Relaxed structures: TiN(001) on TaN-ended TaN(10−11) (tungsten carbide structure)

The metal film is strained to fit the substrate, and the learned potential PET-MAD placed it. DFT then relaxed the substrate's upper half and the film's two nearest planes, with the rest of the film rigid.

The substrate's slab alone (40 N and 40 Ta atoms), relaxed in r2SCAN+rVV10:
80
Lattice="5.153 -2.7372 0 7.1015 13.6862 0 0 0 27.5066" pbc="T T F"
Ta 2.231 0.85 5.5
Ta 6.339 0.85 5.5
Ta 5.294 3.588 5.5
Ta 4.25 6.325 5.5
Ta 8.358 6.325 5.5
Ta 7.313 9.062 5.5
Ta 6.269 11.799 5.5
Ta 10.377 11.799 5.5
N 0.232 0.087 5.837
N 4.34 0.087 5.837
N 3.295 2.825 5.837
N 7.404 2.825 5.837
N 6.359 5.562 5.837
N 5.314 8.299 5.837
N 9.423 8.299 5.837
N 8.378 11.036 5.837
Ta 5.299 -1.114 7.373
Ta 4.254 1.623 7.373
Ta 3.21 4.36 7.373
Ta 7.318 4.36 7.373
Ta 6.273 7.097 7.373
Ta 5.229 9.835 7.373
Ta 9.337 9.835 7.373
Ta 8.292 12.572 7.373
N 2.211 0.843 7.665
N 6.319 0.843 7.665
N 5.274 3.58 7.665
N 4.23 6.318 7.665
N 8.338 6.318 7.665
N 7.293 9.055 7.665
N 6.249 11.792 7.665
N 10.357 11.792 7.665
Ta 3.205 -0.345 9.279
Ta 2.16 2.392 9.279
Ta 6.268 2.392 9.279
Ta 5.224 5.13 9.279
Ta 4.179 7.867 9.279
Ta 8.287 7.867 9.279
Ta 7.242 10.604 9.279
Ta 11.351 10.604 9.279
N 5.259 -1.129 9.597
N 4.214 1.608 9.597
N 3.169 4.346 9.597
N 7.278 4.346 9.597
N 6.233 7.083 9.597
N 5.188 9.82 9.597
N 9.297 9.82 9.597
N 8.252 12.557 9.597
Ta 1.105 0.423 11.195
Ta 5.213 0.423 11.195
Ta 4.169 3.16 11.195
Ta 3.124 5.898 11.195
Ta 7.232 5.898 11.195
Ta 6.188 8.635 11.195
Ta 10.296 8.635 11.195
Ta 9.251 11.372 11.195
N 3.166 -0.358 11.507
N 2.121 2.38 11.507
N 6.229 2.38 11.507
N 5.185 5.117 11.507
N 4.14 7.854 11.507
N 8.248 7.854 11.507
N 7.203 10.591 11.507
N 11.312 10.591 11.507
Ta 4.241 -1.514 13.068
Ta 3.197 1.223 13.068
Ta 2.152 3.96 13.068
Ta 6.26 3.96 13.068
Ta 5.216 6.698 13.068
Ta 9.324 6.698 13.068
Ta 8.279 9.435 13.068
Ta 7.234 12.172 13.068
N 0.96 0.37 13.332
N 5.068 0.37 13.332
N 4.024 3.107 13.332
N 8.132 3.107 13.332
N 7.087 5.844 13.332
N 6.042 8.582 13.332
N 10.151 8.581 13.332
N 9.106 11.319 13.332

The strained film alone (40 N and 40 Ti atoms), relaxed in r2SCAN+rVV10:
80
Lattice="5.153 -2.7372 0 7.1015 13.6862 0 0 0 27.5066" pbc="T T F"
N 5.453 -0.426 15.596
N 2.876 0.942 15.596
N 6.873 2.311 15.596
N 4.297 3.68 15.596
N 8.293 5.048 15.596
N 5.717 6.417 15.596
N 9.714 7.785 15.596
N 7.137 9.154 15.596
N 11.134 10.523 15.596
N 8.557 11.891 15.596
Ti 3.455 -1.111 15.749
Ti 0.878 0.258 15.749
Ti 4.875 1.627 15.749
Ti 2.298 2.995 15.749
Ti 6.295 4.364 15.749
Ti 3.719 5.732 15.749
Ti 7.716 7.101 15.749
Ti 5.139 8.47 15.749
Ti 9.136 9.838 15.749
Ti 6.559 11.207 15.749
N 3.455 -1.111 17.733
N 0.878 0.258 17.733
N 4.875 1.627 17.733
N 2.298 2.995 17.733
N 6.295 4.364 17.733
N 3.719 5.733 17.733
N 7.715 7.101 17.733
N 5.139 8.47 17.733
N 9.136 9.838 17.733
N 6.559 11.207 17.733
Ti 5.453 -0.426 17.752
Ti 2.876 0.943 17.752
Ti 6.873 2.311 17.752
Ti 4.297 3.68 17.752
Ti 8.293 5.048 17.752
Ti 5.717 6.417 17.752
Ti 9.714 7.786 17.752
Ti 7.137 9.154 17.752
Ti 11.134 10.523 17.752
Ti 8.558 11.892 17.752
Ti 3.454 -1.111 19.852
N 5.453 -0.427 19.852
Ti 0.878 0.258 19.852
N 2.876 0.942 19.852
Ti 4.874 1.626 19.852
N 6.873 2.311 19.852
Ti 2.298 2.995 19.852
N 4.296 3.679 19.852
Ti 6.295 4.364 19.852
N 8.293 5.048 19.852
Ti 3.718 5.732 19.852
N 5.717 6.416 19.852
Ti 7.715 7.101 19.852
N 9.714 7.785 19.852
Ti 5.139 8.469 19.852
N 7.137 9.154 19.852
Ti 9.135 9.838 19.852
N 11.134 10.522 19.852
Ti 6.559 11.207 19.852
N 8.557 11.891 19.852
N 3.454 -1.111 21.965
Ti 5.453 -0.427 21.965
N 0.878 0.258 21.965
Ti 2.876 0.942 21.965
N 4.874 1.626 21.965
Ti 6.873 2.311 21.965
N 2.298 2.995 21.965
Ti 4.296 3.679 21.965
N 6.295 4.364 21.965
Ti 8.293 5.048 21.965
N 3.718 5.732 21.965
Ti 5.717 6.416 21.965
N 7.715 7.101 21.965
Ti 9.714 7.785 21.965
N 5.139 8.469 21.965
Ti 7.137 9.154 21.965
N 9.135 9.838 21.965
Ti 11.134 10.522 21.965
N 6.559 11.207 21.965
Ti 8.557 11.891 21.965
